Relaxed crystal structures

BaIr2P2 (P4/nmm), relaxed in r2SCAN:
{"group": "P4/nmm", "origin": 2, "cell": {"a": 4.131, "c": 11.735}, "sites": [["Ba", "2c", 0.25, 0.25, 0.2567], ["Ir", "2a", 0.75, 0.25, 0], ["Ir", "2c", 0.25, 0.25, 0.5864], ["P", "2b", 0.75, 0.25, 0.5], ["P", "2c", 0.25, 0.25, 0.8948]]}

ThIr2P2 (P4/nmm), relaxed in r2SCAN:
{"group": "P4/nmm", "origin": 2, "cell": {"a": 4.204, "c": 9.533}, "sites": [["Th", "2c", 0.25, 0.25, 0.2538], ["Ir", "2a", 0.75, 0.25, 0], ["Ir", "2c", 0.25, 0.25, 0.6111], ["P", "2b", 0.75, 0.25, 0.5], ["P", "2c", 0.25, 0.25, 0.8611]]}

BaTh2P2 (I4/mmm), relaxed in r2SCAN:
{"group": "I4/mmm", "cell": {"a": 4.12, "c": 18.935}, "sites": [["Ba", "2a", 0, 0, 0], ["Th", "4e", 0, 0, 0.3215], ["P", "4e", 0, 0, 0.1687]]}

ThRu2P2 (P4/nmm), relaxed in r2SCAN:
{"group": "P4/nmm", "origin": 2, "cell": {"a": 4.205, "c": 9.367}, "sites": [["Th", "2c", 0.25, 0.25, 0.26], ["Ru", "2a", 0.75, 0.25, 0], ["Ru", "2c", 0.25, 0.25, 0.6152], ["P", "2b", 0.75, 0.25, 0.5], ["P", "2c", 0.25, 0.25, 0.871]]}

AcIr2P2 (P4/nmm), relaxed in r2SCAN:
{"group": "P4/nmm", "origin": 2, "cell": {"a": 4.257, "c": 9.842}, "sites": [["Ac", "2c", 0.25, 0.25, 0.2577], ["Ir", "2a", 0.75, 0.25, 0], ["Ir", "2c", 0.25, 0.25, 0.6076], ["P", "2b", 0.75, 0.25, 0.5], ["P", "2c", 0.25, 0.25, 0.8634]]}

ThPt2P2 (P4/nmm), relaxed in r2SCAN:
{"group": "P4/nmm", "origin": 2, "cell": {"a": 4.421, "c": 9.153}, "sites": [["Th", "2c", 0.25, 0.25, 0.2498], ["Pt", "2a", 0.75, 0.25, 0], ["Pt", "2c", 0.25, 0.25, 0.6109], ["P", "2b", 0.75, 0.25, 0.5], ["P", "2c", 0.25, 0.25, 0.873]]}

Th2IrP2 (I4/mmm), relaxed in r2SCAN:
{"group": "I4/mmm", "cell": {"a": 4.032, "c": 14.051}, "sites": [["Ir", "2a", 0, 0, 0], ["Th", "4e", 0, 0, 0.3667], ["P", "4e", 0, 0, 0.1656]]}

ThIr2P2 (P4/nmm), relaxed in PBEsol:
{"group": "P4/nmm", "origin": 2, "cell": {"a": 4.167, "c": 9.499}, "sites": [["Th", "2c", 0.25, 0.25, 0.2551], ["Ir", "2a", 0.75, 0.25, 0], ["Ir", "2c", 0.25, 0.25, 0.6122], ["P", "2b", 0.75, 0.25, 0.5], ["P", "2c", 0.25, 0.25, 0.8605]]}
